Relaxed crystal structures

Ba2CuScO4 (P4/mmm), relaxed in r2SCAN+U:
{"group": "P4/mmm", "cell": {"a": 4.128, "c": 7.983}, "sites": [["Ba", "2g", 0, 0, 0.268], ["Cu", "1c", 0.5, 0.5, 0], ["Sc", "1d", 0.5, 0.5, 0.5], ["O", "2e", 0, 0.5, 0.5], ["O", "2h", 0.5, 0.5, 0.2254]]}

Cu2CdO4 (I41/a), relaxed in r2SCAN+U:
{"group": "I4_1/a", "origin": 2, "cell": {"a": 5.647, "c": 9.364}, "sites": [["Cu", "8c", 0, 0, 0], ["Cd", "4b", 0, 0.25, 0.625], ["O", "16f", 0.1415, 0.0297, 0.8245]]}
